Relaxed surfaces of RhPt2As4P2 (Pbca)

Miller indices refer to the conventional cell with roughly a = 17.7 Å, b = 5.9 Å, c = 5.9 Å. A slab's termination, or an adsorbate's site, needn't be the most stable one. Unless it was free, the lattice is the bulk crystal's, which may come from another functional.

A (010) slab (64 As, 32 P, 32 Pt and 16 Rh atoms), relaxed in r2SCAN with the first 72 atoms held:
144
Lattice="11.8093 0 0 0 17.7066 0 0 0 24.5553" pbc="T T F"
As 2.157 2.091 5.861
As 8.062 2.091 5.861
As 0.692 5.134 5.86
As 6.597 5.134 5.86
As 0.795 10.945 5.861
As 6.7 10.945 5.861
As 2.26 13.987 5.86
As 8.165 13.987 5.86
Pt 5.895 2.925 6.681
Pt 11.799 2.925 6.681
Pt 2.962 11.778 6.681
Pt 8.867 11.778 6.681
Pt 2.852 5.94 6.766
Pt 8.757 5.94 6.766
P 2.214 8.18 6.808
P 8.119 8.18 6.808
Pt 0.1 14.793 6.766
Pt 6.005 14.793 6.766
P 0.738 17.033 6.808
P 6.643 17.033 6.808
Rh 2.892 0.054 6.9
Rh 8.796 0.054 6.9
Rh 0.061 8.907 6.9
Rh 5.965 8.907 6.9
As 3.545 3.609 7.13
As 9.45 3.609 7.13
As 5.312 12.462 7.13
As 11.216 12.462 7.13
P 5.107 0.761 7.221
P 11.012 0.761 7.221
As 5.2 6.591 7.235
As 11.105 6.591 7.235
P 3.75 9.614 7.221
P 9.655 9.614 7.221
As 3.657 15.444 7.235
As 9.562 15.444 7.235
As 0.642 3.684 8.869
As 6.547 3.684 8.869
As 2.31 12.537 8.869
As 8.215 12.537 8.869
P 2.307 0.668 9.004
P 8.212 0.668 9.004
As 2.195 6.63 9.022
As 8.099 6.63 9.022
P 0.645 9.521 9.004
P 6.55 9.521 9.004
As 0.758 15.483 9.022
As 6.662 15.483 9.022
Rh 0.054 0.004 9.519
Rh 5.959 0.004 9.519
Pt 2.922 2.913 9.533
Pt 8.827 2.913 9.533
Rh 2.898 8.857 9.519
Rh 8.803 8.857 9.519
Pt 0.03 11.766 9.533
Pt 5.935 11.766 9.533
Pt 5.833 5.968 9.57
Pt 11.738 5.968 9.57
Pt 3.024 14.821 9.57
Pt 8.929 14.821 9.57
As 5.202 2.222 10.196
As 11.107 2.222 10.196
As 3.617 5.191 10.235
As 9.522 5.191 10.235
P 5.194 8.253 10.242
P 11.098 8.253 10.242
As 3.655 11.076 10.196
As 9.559 11.076 10.196
As 5.24 14.044 10.235
As 11.145 14.044 10.235
P 3.663 17.107 10.242
P 9.568 17.107 10.242
As 0.665 5.192 11.821
As 6.569 5.191 11.821
P 2.242 8.254 11.811
P 8.146 8.254 11.812
As 2.288 14.043 11.821
As 8.191 14.044 11.82
P 0.71 17.106 11.81
P 6.616 17.107 11.813
As 2.25 2.223 11.86
As 8.155 2.222 11.86
As 0.702 11.076 11.86
As 6.606 11.076 11.86
Rh 3.004 0.004 12.534
Rh 8.912 0.004 12.537
Pt 5.875 2.913 12.523
Pt 11.78 2.914 12.523
Pt 2.881 5.969 12.485
Pt 8.786 5.968 12.485
Rh 5.851 8.857 12.536
Rh 11.756 8.858 12.536
Pt 2.982 11.766 12.523
Pt 8.886 11.767 12.523
Pt 0.071 14.821 12.484
Pt 5.975 14.821 12.485
As 5.147 6.631 13.033
As 11.052 6.631 13.033
As 3.708 15.484 13.033
As 9.614 15.483 13.032
P 5.258 0.667 13.052
P 11.165 0.669 13.051
P 3.597 9.521 13.053
P 9.502 9.521 13.052
As 3.596 3.685 13.186
As 9.5 3.685 13.186
As 5.261 12.538 13.187
As 11.166 12.537 13.187
P 2.157 0.759 14.837
P 8.058 0.762 14.833
As 2.248 6.592 14.819
As 8.153 6.591 14.82
P 0.797 9.614 14.837
P 6.701 9.614 14.837
As 0.704 15.444 14.819
As 6.607 15.445 14.819
As 0.596 3.609 14.925
As 6.5 3.609 14.926
As 2.357 12.463 14.925
As 8.261 12.462 14.926
Rh 5.843 0.054 15.156
Rh 11.748 0.052 15.153
P 5.166 8.18 15.248
P 11.071 8.179 15.248
Rh 3.013 8.907 15.156
Rh 8.918 8.907 15.156
P 9.594 17.033 15.24
Pt 5.805 5.94 15.29
Pt 11.71 5.94 15.29
Pt 3.052 14.794 15.29
Pt 8.955 14.793 15.288
P 3.691 17.033 15.257
Pt 2.945 2.925 15.374
Pt 8.849 2.925 15.374
Pt 0.008 11.779 15.374
Pt 5.912 11.778 15.375
As 5.111 2.094 16.196
As 11.015 2.091 16.193
As 3.646 5.134 16.194
As 9.55 5.134 16.195
As 3.746 10.946 16.194
As 9.651 10.946 16.195
As 5.211 13.987 16.196
As 11.114 13.988 16.194

A (001) slab (32 As, 16 P, 16 Pt and 8 Rh atoms), relaxed in r2SCAN:
72
Lattice="5.9017 0 0 0 17.7066 0 0 0 24.7918" pbc="T T F"
As 0.744 3.7 7.241
As 3.695 5.153 7.241
As 3.781 10.965 7.246
As 0.831 15.595 7.246
Pt 2.914 2.963 8.105
Pt 5.865 5.89 8.105
P 0.764 9.507 8.116
Pt 0.032 11.701 8.097
Pt 2.983 14.859 8.097
P 3.714 17.052 8.116
Rh 2.932 8.881 8.252
Rh 5.883 17.678 8.252
As 2.348 12.479 8.484
As 5.299 14.081 8.484
P 2.176 0.753 8.603
As 5.229 2.289 8.618
As 2.278 6.564 8.618
P 5.127 8.101 8.603
As 2.215 3.656 10.298
As 5.166 5.197 10.298
As 5.143 11.083 10.299
As 2.192 15.477 10.299
P 2.286 9.474 10.374
P 5.237 17.086 10.374
Rh 0.025 8.879 10.883
Pt 2.892 11.761 10.875
Pt 5.843 14.799 10.875
Rh 2.976 17.681 10.883
Pt 5.875 2.895 10.972
Pt 2.925 5.958 10.972
As 0.644 12.516 11.545
As 3.595 14.044 11.545
P 0.665 0.64 11.642
As 3.596 2.208 11.601
As 0.645 6.646 11.601
P 3.615 8.213 11.642
P 0.665 9.494 13.15
P 3.615 17.066 13.15
As 0.644 3.662 13.247
As 3.595 5.191 13.247
As 3.596 11.061 13.191
As 0.645 15.499 13.191
Pt 5.875 11.749 13.82
Pt 2.925 14.811 13.82
Rh 0.025 0.026 13.909
Pt 2.892 2.907 13.917
Pt 5.843 5.946 13.917
Rh 2.976 8.827 13.909
P 2.286 0.621 14.418
P 5.237 8.233 14.418
As 5.143 2.23 14.493
As 2.192 6.624 14.493
As 2.215 12.509 14.494
As 5.166 14.05 14.494
P 2.176 9.606 16.189
As 5.229 11.143 16.174
As 2.278 15.417 16.174
P 5.127 16.954 16.189
As 2.348 3.626 16.308
As 5.299 5.228 16.308
Rh 2.932 0.028 16.54
Rh 5.883 8.825 16.54
P 0.764 0.654 16.676
Pt 0.032 2.847 16.695
Pt 2.983 6.006 16.695
P 3.714 8.199 16.676
Pt 2.914 11.817 16.687
Pt 5.865 14.743 16.687
As 3.781 2.112 17.545
As 0.831 6.742 17.545
As 0.744 12.553 17.551
As 3.695 14.006 17.551

A (001) slab with H added as an adsorbate (64 As, 1 H, 32 P, 32 Pt and 16 Rh atoms), relaxed in r2SCAN with the first 72 atoms held:
145
Lattice="11.8034 0 0 0 17.7066 0 0 0 24.7918" pbc="T T F"
As 0.744 3.7 5.991
As 6.646 3.7 5.991
As 3.695 5.153 5.991
As 9.597 5.153 5.991
As 3.781 10.965 5.996
As 9.683 10.965 5.996
As 0.831 15.595 5.996
As 6.732 15.595 5.996
Pt 0.032 11.701 6.847
Pt 5.934 11.701 6.847
Pt 2.983 14.859 6.847
Pt 8.885 14.859 6.847
Pt 2.914 2.963 6.855
Pt 8.816 2.963 6.855
Pt 5.865 5.89 6.855
Pt 11.767 5.89 6.855
P 0.764 9.507 6.866
P 6.665 9.507 6.866
P 3.714 17.052 6.866
P 9.616 17.052 6.866
Rh 2.932 8.881 7.002
Rh 8.834 8.881 7.002
Rh 5.883 17.678 7.002
Rh 11.785 17.678 7.002
As 2.348 12.479 7.234
As 8.25 12.479 7.234
As 5.299 14.081 7.234
As 11.201 14.081 7.234
P 2.176 0.753 7.353
P 8.078 0.753 7.353
As 5.229 2.289 7.368
As 11.131 2.289 7.368
As 2.278 6.564 7.368
As 8.18 6.564 7.368
P 5.127 8.101 7.353
P 11.029 8.101 7.353
As 2.215 3.656 9.048
As 8.117 3.656 9.048
As 5.166 5.197 9.048
As 11.068 5.197 9.048
As 5.143 11.083 9.049
As 11.045 11.083 9.049
As 2.192 15.477 9.049
As 8.094 15.477 9.049
P 2.286 9.474 9.124
P 8.188 9.474 9.124
P 5.237 17.086 9.124
P 11.139 17.086 9.124
Rh 0.025 8.879 9.633
Rh 5.927 8.879 9.633
Pt 2.892 11.761 9.625
Pt 8.793 11.761 9.625
Pt 5.843 14.799 9.625
Pt 11.744 14.799 9.625
Rh 2.976 17.681 9.633
Rh 8.877 17.681 9.633
Pt 5.875 2.895 9.722
Pt 11.777 2.895 9.722
Pt 2.925 5.958 9.722
Pt 8.826 5.958 9.722
As 0.644 12.516 10.295
As 6.546 12.516 10.295
As 3.595 14.044 10.295
As 9.497 14.044 10.295
P 0.665 0.64 10.392
P 6.566 0.64 10.392
As 3.596 2.208 10.351
As 9.498 2.208 10.351
As 0.645 6.646 10.351
As 6.547 6.646 10.351
P 3.615 8.213 10.392
P 9.517 8.213 10.392
P 0.665 9.498 11.899
P 6.566 9.496 11.899
As 3.593 11.064 11.947
As 9.498 11.064 11.945
As 0.641 15.495 11.928
As 6.547 15.506 11.94
P 3.6 17.086 11.923
P 9.522 17.068 11.886
As 0.627 3.633 12.019
As 6.549 3.653 12.001
As 3.592 5.173 11.998
As 9.502 5.182 11.994
Pt 5.874 11.75 12.571
Pt 11.777 11.755 12.574
Pt 2.921 14.821 12.568
Pt 8.824 14.816 12.565
Rh 11.787 17.695 12.606
Rh 5.931 0.031 12.662
Pt 2.876 2.887 12.686
Pt 8.809 2.899 12.671
Pt 5.842 5.94 12.663
Pt 11.747 5.939 12.66
Rh 2.977 8.826 12.666
Rh 8.878 8.827 12.663
P 2.224 0.581 13.213
P 8.2 0.618 13.163
As 5.133 2.223 13.245
As 2.194 6.616 13.235
As 8.096 6.619 13.231
P 5.24 8.23 13.166
P 11.144 8.231 13.164
As 2.212 12.522 13.245
As 8.116 12.515 13.244
As 5.163 14.056 13.24
As 11.057 2.187 13.309
As 11.064 14.063 13.253
P 2.182 9.621 14.933
P 8.084 9.615 14.934
As 5.232 11.151 14.928
As 11.14 11.155 14.932
As 8.191 15.431 14.921
As 2.275 15.458 14.924
P 5.126 16.964 14.915
P 11.128 17.049 14.865
As 11.207 5.218 15.036
As 2.355 3.618 15.091
As 8.261 3.625 15.052
As 5.306 5.223 15.058
Rh 8.864 0.027 15.276
Rh 2.933 0.054 15.314
Rh 5.89 8.831 15.282
Rh 11.793 8.831 15.282
P 6.684 0.646 15.39
Pt 5.951 2.844 15.437
Pt 2.992 6.004 15.436
Pt 8.896 6.005 15.43
P 3.718 8.206 15.392
P 9.623 8.202 15.395
Pt 2.918 11.832 15.436
Pt 8.825 11.823 15.435
Pt 5.87 14.757 15.426
Pt 11.774 14.783 15.432
Pt 0.047 2.864 15.506
P 0.78 0.653 15.926
As 3.813 2.129 16.321
As 9.686 2.104 16.284
As 0.833 6.741 16.272
As 6.743 6.748 16.278
As 0.755 12.574 16.297
As 6.654 12.568 16.292
As 3.697 14.032 16.29
As 9.612 14.016 16.277
H 0.593 0.37 17.309

A (001) slab with S added as an adsorbate (64 As, 32 P, 32 Pt, 16 Rh and 1 S atoms), relaxed in r2SCAN with the first 72 atoms held:
145
Lattice="11.8034 0 0 0 17.7066 0 0 0 24.7918" pbc="T T F"
As 0.744 3.7 5.991
As 6.646 3.7 5.991
As 3.695 5.153 5.991
As 9.597 5.153 5.991
As 3.781 10.965 5.996
As 9.683 10.965 5.996
As 0.831 15.595 5.996
As 6.732 15.595 5.996
Pt 0.032 11.701 6.847
Pt 5.934 11.701 6.847
Pt 2.983 14.859 6.847
Pt 8.885 14.859 6.847
Pt 2.914 2.963 6.855
Pt 8.816 2.963 6.855
Pt 5.865 5.89 6.855
Pt 11.767 5.89 6.855
P 0.764 9.507 6.866
P 6.665 9.507 6.866
P 3.714 17.052 6.866
P 9.616 17.052 6.866
Rh 2.932 8.881 7.002
Rh 8.834 8.881 7.002
Rh 5.883 17.678 7.002
Rh 11.785 17.678 7.002
As 2.348 12.479 7.234
As 8.25 12.479 7.234
As 5.299 14.081 7.234
As 11.201 14.081 7.234
P 2.176 0.753 7.353
P 8.078 0.753 7.353
As 5.229 2.289 7.368
As 11.131 2.289 7.368
As 2.278 6.564 7.368
As 8.18 6.564 7.368
P 5.127 8.101 7.353
P 11.029 8.101 7.353
As 2.215 3.656 9.048
As 8.117 3.656 9.048
As 5.166 5.197 9.048
As 11.068 5.197 9.048
As 5.143 11.083 9.049
As 11.045 11.083 9.049
As 2.192 15.477 9.049
As 8.094 15.477 9.049
P 2.286 9.474 9.124
P 8.188 9.474 9.124
P 5.237 17.086 9.124
P 11.139 17.086 9.124
Rh 0.025 8.879 9.633
Rh 5.927 8.879 9.633
Pt 2.892 11.761 9.625
Pt 8.793 11.761 9.625
Pt 5.843 14.799 9.625
Pt 11.744 14.799 9.625
Rh 2.976 17.681 9.633
Rh 8.877 17.681 9.633
Pt 5.875 2.895 9.722
Pt 11.777 2.895 9.722
Pt 2.925 5.958 9.722
Pt 8.826 5.958 9.722
As 0.644 12.516 10.295
As 6.546 12.516 10.295
As 3.595 14.044 10.295
As 9.497 14.044 10.295
P 0.665 0.64 10.392
P 6.566 0.64 10.392
As 3.596 2.208 10.351
As 9.498 2.208 10.351
As 0.645 6.646 10.351
As 6.547 6.646 10.351
P 3.615 8.213 10.392
P 9.517 8.213 10.392
P 0.667 9.497 11.9
P 6.567 9.496 11.899
As 3.594 11.064 11.946
As 9.499 11.062 11.944
As 0.645 15.499 11.934
As 6.544 15.507 11.945
P 3.593 17.094 11.925
P 9.519 17.068 11.884
As 0.625 3.632 12.018
As 6.549 3.652 12.003
As 3.597 5.177 11.996
As 9.502 5.178 11.997
Pt 5.874 11.751 12.572
Pt 11.777 11.754 12.574
Pt 2.921 14.822 12.57
Pt 8.822 14.813 12.567
Rh 11.782 17.699 12.592
Rh 5.925 0.031 12.663
Pt 2.874 2.893 12.66
Pt 8.81 2.896 12.679
Pt 5.844 5.944 12.661
Pt 11.747 5.937 12.66
Rh 2.977 8.826 12.66
Rh 8.882 8.825 12.661
P 2.246 0.598 13.227
P 8.19 0.617 13.159
As 5.123 2.218 13.234
As 2.196 6.617 13.229
As 8.098 6.618 13.233
P 5.241 8.231 13.162
P 11.146 8.228 13.16
As 2.213 12.521 13.248
As 8.116 12.513 13.244
As 5.16 14.059 13.244
As 11.061 2.182 13.31
As 11.066 14.059 13.256
P 11.112 17.023 14.84
P 2.177 9.611 14.926
P 8.08 9.613 14.932
As 5.232 11.151 14.93
As 11.135 11.152 14.932
As 2.276 15.433 14.934
As 8.18 15.42 14.924
As 11.209 5.211 15.045
P 5.079 16.962 14.969
As 2.36 3.61 15.071
As 8.273 3.625 15.074
As 5.31 5.222 15.057
Rh 8.857 0.014 15.26
Rh 5.888 8.829 15.279
Rh 11.79 8.828 15.279
Rh 2.911 0.018 15.374
P 6.669 0.635 15.357
Pt 5.957 2.846 15.407
Pt 2.992 6.001 15.43
Pt 8.9 6.004 15.433
P 3.717 8.201 15.394
P 9.62 8.202 15.393
Pt 2.915 11.817 15.434
Pt 8.82 11.82 15.435
Pt 5.861 14.748 15.435
Pt 11.769 14.771 15.438
Pt 0.049 2.849 15.519
P 0.752 0.637 15.889
As 3.829 2.123 16.282
As 9.684 2.082 16.293
As 0.836 6.739 16.268
As 6.745 6.748 16.275
As 0.751 12.562 16.299
As 6.653 12.555 16.304
As 3.691 14.003 16.292
As 9.602 14.011 16.285
S 1.527 17.563 17.577

A (001) slab with S added as an adsorbate (64 As, 32 P, 32 Pt, 16 Rh and 1 S atoms), relaxed in r2SCAN with the first 72 atoms held:
145
Lattice="11.8034 0 0 0 17.7066 0 0 0 24.7918" pbc="T T F"
As 0.744 3.7 5.991
As 6.646 3.7 5.991
As 3.695 5.153 5.991
As 9.597 5.153 5.991
As 3.781 10.965 5.996
As 9.683 10.965 5.996
As 0.831 15.595 5.996
As 6.732 15.595 5.996
Pt 0.032 11.701 6.847
Pt 5.934 11.701 6.847
Pt 2.983 14.859 6.847
Pt 8.885 14.859 6.847
Pt 2.914 2.963 6.855
Pt 8.816 2.963 6.855
Pt 5.865 5.89 6.855
Pt 11.767 5.89 6.855
P 0.764 9.507 6.866
P 6.665 9.507 6.866
P 3.714 17.052 6.866
P 9.616 17.052 6.866
Rh 2.932 8.881 7.002
Rh 8.834 8.881 7.002
Rh 5.883 17.678 7.002
Rh 11.785 17.678 7.002
As 2.348 12.479 7.234
As 8.25 12.479 7.234
As 5.299 14.081 7.234
As 11.201 14.081 7.234
P 2.176 0.753 7.353
P 8.078 0.753 7.353
As 5.229 2.289 7.368
As 11.131 2.289 7.368
As 2.278 6.564 7.368
As 8.18 6.564 7.368
P 5.127 8.101 7.353
P 11.029 8.101 7.353
As 2.215 3.656 9.048
As 8.117 3.656 9.048
As 5.166 5.197 9.048
As 11.068 5.197 9.048
As 5.143 11.083 9.049
As 11.045 11.083 9.049
As 2.192 15.477 9.049
As 8.094 15.477 9.049
P 2.286 9.474 9.124
P 8.188 9.474 9.124
P 5.237 17.086 9.124
P 11.139 17.086 9.124
Rh 0.025 8.879 9.633
Rh 5.927 8.879 9.633
Pt 2.892 11.761 9.625
Pt 8.793 11.761 9.625
Pt 5.843 14.799 9.625
Pt 11.744 14.799 9.625
Rh 2.976 17.681 9.633
Rh 8.877 17.681 9.633
Pt 5.875 2.895 9.722
Pt 11.777 2.895 9.722
Pt 2.925 5.958 9.722
Pt 8.826 5.958 9.722
As 0.644 12.516 10.295
As 6.546 12.516 10.295
As 3.595 14.044 10.295
As 9.497 14.044 10.295
P 0.665 0.64 10.392
P 6.566 0.64 10.392
As 3.596 2.208 10.351
As 9.498 2.208 10.351
As 0.645 6.646 10.351
As 6.547 6.646 10.351
P 3.615 8.213 10.392
P 9.517 8.213 10.392
P 0.664 9.496 11.901
P 6.565 9.498 11.899
As 3.594 11.064 11.946
As 9.498 11.063 11.944
As 0.642 15.497 11.932
As 6.549 15.51 11.941
P 3.598 17.088 11.919
P 9.524 17.07 11.885
As 0.628 3.637 12.005
As 6.555 3.654 12.005
As 3.594 5.178 11.996
As 9.509 5.175 12.001
Pt 5.874 11.754 12.57
Pt 11.777 11.752 12.575
Pt 2.921 14.823 12.569
Pt 8.827 14.819 12.566
Rh 11.789 17.701 12.607
Rh 5.929 0.036 12.664
Pt 2.873 2.894 12.668
Pt 8.821 2.892 12.676
Pt 5.842 5.945 12.663
Pt 11.749 5.933 12.669
Rh 2.977 8.826 12.667
Rh 8.878 8.827 12.661
P 2.22 0.596 13.195
P 8.204 0.62 13.157
As 5.124 2.229 13.235
As 2.193 6.616 13.232
As 8.1 6.619 13.229
P 5.239 8.233 13.164
P 11.14 8.227 13.163
As 2.212 12.522 13.243
As 8.117 12.517 13.242
As 5.165 14.06 13.24
As 11.092 2.212 13.333
As 11.068 14.061 13.251
P 2.168 9.623 14.934
P 8.069 9.623 14.934
As 5.222 11.158 14.925
As 11.129 11.161 14.937
As 8.185 15.424 14.923
As 2.268 15.457 14.922
P 5.116 16.965 14.914
P 11.096 17.041 14.868
As 2.325 3.612 15.062
As 8.244 3.641 15.05
As 5.292 5.235 15.053
As 11.202 5.23 15.088
Rh 8.847 0.032 15.268
Rh 2.928 0.062 15.301
Rh 5.877 8.838 15.282
Rh 11.778 8.834 15.281
P 6.664 0.66 15.365
Pt 5.932 2.866 15.42
Pt 2.972 6.007 15.436
Pt 8.879 6.021 15.438
P 3.704 8.208 15.389
P 9.606 8.214 15.401
Pt 2.908 11.835 15.437
Pt 8.813 11.831 15.438
Pt 5.863 14.761 15.431
Pt 11.764 14.782 15.436
Pt 0.006 2.833 15.563
P 0.8 0.656 15.883
As 3.797 2.146 16.307
As 9.605 2.125 16.331
As 0.827 6.758 16.298
As 6.723 6.76 16.285
As 0.745 12.576 16.302
As 6.642 12.571 16.297
As 3.687 14.034 16.291
As 9.604 14.023 16.292
S 0.473 1.426 17.732

A (001) slab (64 As, 32 P, 32 Pt and 16 Rh atoms), relaxed in r2SCAN with the first 72 atoms held:
144
Lattice="11.8034 0 0 0 17.7066 0 0 0 24.7918" pbc="T T F"
As 0.744 3.7 5.991
As 6.646 3.7 5.991
As 3.695 5.153 5.991
As 9.597 5.153 5.991
As 3.781 10.965 5.996
As 9.683 10.965 5.996
As 0.831 15.595 5.996
As 6.732 15.595 5.996
Pt 0.032 11.701 6.847
Pt 5.934 11.701 6.847
Pt 2.983 14.859 6.847
Pt 8.885 14.859 6.847
Pt 2.914 2.963 6.855
Pt 8.816 2.963 6.855
Pt 5.865 5.89 6.855
Pt 11.767 5.89 6.855
P 0.764 9.507 6.866
P 6.665 9.507 6.866
P 3.714 17.052 6.866
P 9.616 17.052 6.866
Rh 2.932 8.881 7.002
Rh 8.834 8.881 7.002
Rh 5.883 17.678 7.002
Rh 11.785 17.678 7.002
As 2.348 12.479 7.234
As 8.25 12.479 7.234
As 5.299 14.081 7.234
As 11.201 14.081 7.234
P 2.176 0.753 7.353
P 8.078 0.753 7.353
As 5.229 2.289 7.368
As 11.131 2.289 7.368
As 2.278 6.564 7.368
As 8.18 6.564 7.368
P 5.127 8.101 7.353
P 11.029 8.101 7.353
As 2.215 3.656 9.048
As 8.117 3.656 9.048
As 5.166 5.197 9.048
As 11.068 5.197 9.048
As 5.143 11.083 9.049
As 11.045 11.083 9.049
As 2.192 15.477 9.049
As 8.094 15.477 9.049
P 2.286 9.474 9.124
P 8.188 9.474 9.124
P 5.237 17.086 9.124
P 11.139 17.086 9.124
Rh 0.025 8.879 9.633
Rh 5.927 8.879 9.633
Pt 2.892 11.761 9.625
Pt 8.793 11.761 9.625
Pt 5.843 14.799 9.625
Pt 11.744 14.799 9.625
Rh 2.976 17.681 9.633
Rh 8.877 17.681 9.633
Pt 5.875 2.895 9.722
Pt 11.777 2.895 9.722
Pt 2.925 5.958 9.722
Pt 8.826 5.958 9.722
As 0.644 12.516 10.295
As 6.546 12.516 10.295
As 3.595 14.044 10.295
As 9.497 14.044 10.295
P 0.665 0.64 10.392
P 6.566 0.64 10.392
As 3.596 2.208 10.351
As 9.498 2.208 10.351
As 0.645 6.646 10.351
As 6.547 6.646 10.351
P 3.615 8.213 10.392
P 9.517 8.213 10.392
P 0.664 9.494 11.9
P 6.566 9.494 11.9
As 3.597 11.061 11.941
As 9.498 11.061 11.941
As 0.646 15.499 11.94
As 6.547 15.499 11.94
P 3.616 17.066 11.899
P 9.518 17.066 11.901
As 0.644 3.662 11.997
As 6.545 3.662 11.998
As 3.595 5.192 11.997
As 9.497 5.191 11.997
Pt 5.875 11.75 12.57
Pt 11.777 11.749 12.569
Pt 2.924 14.811 12.569
Pt 8.826 14.811 12.569
Rh 0.025 0.026 12.66
Rh 5.926 0.025 12.659
Pt 2.892 2.908 12.666
Pt 8.793 2.907 12.668
Pt 5.842 5.946 12.667
Pt 11.744 5.946 12.666
Rh 2.975 8.828 12.66
Rh 8.877 8.828 12.66
P 2.287 0.621 13.164
P 8.187 0.62 13.168
As 5.143 2.229 13.244
As 11.044 2.228 13.24
As 2.191 6.624 13.242
As 8.094 6.624 13.242
P 5.237 8.233 13.168
P 11.139 8.233 13.168
As 2.215 12.51 13.243
As 8.117 12.51 13.243
As 5.166 14.051 13.244
As 11.067 14.051 13.244
P 2.175 9.608 14.937
P 8.077 9.608 14.936
As 5.228 11.144 14.924
As 11.13 11.144 14.924
As 2.277 15.418 14.923
As 8.18 15.418 14.923
P 5.127 16.954 14.939
P 11.025 16.951 14.945
As 2.348 3.627 15.057
As 8.25 3.626 15.06
As 5.299 5.227 15.059
As 11.201 5.228 15.059
Rh 2.932 0.028 15.285
Rh 8.833 0.029 15.292
Rh 5.883 8.827 15.288
Rh 11.785 8.827 15.288
P 0.762 0.652 15.408
P 6.665 0.655 15.428
Pt 0.033 2.848 15.439
Pt 5.935 2.847 15.445
Pt 2.984 6.007 15.442
Pt 8.885 6.007 15.443
P 3.714 8.201 15.421
P 9.615 8.201 15.42
Pt 2.914 11.818 15.437
Pt 8.816 11.818 15.437
Pt 5.865 14.744 15.437
Pt 11.766 14.743 15.439
As 3.78 2.11 16.291
As 9.686 2.112 16.295
As 0.831 6.745 16.291
As 6.733 6.745 16.292
As 0.744 12.554 16.3
As 6.645 12.555 16.301
As 3.695 14.008 16.3
As 9.595 14.007 16.302
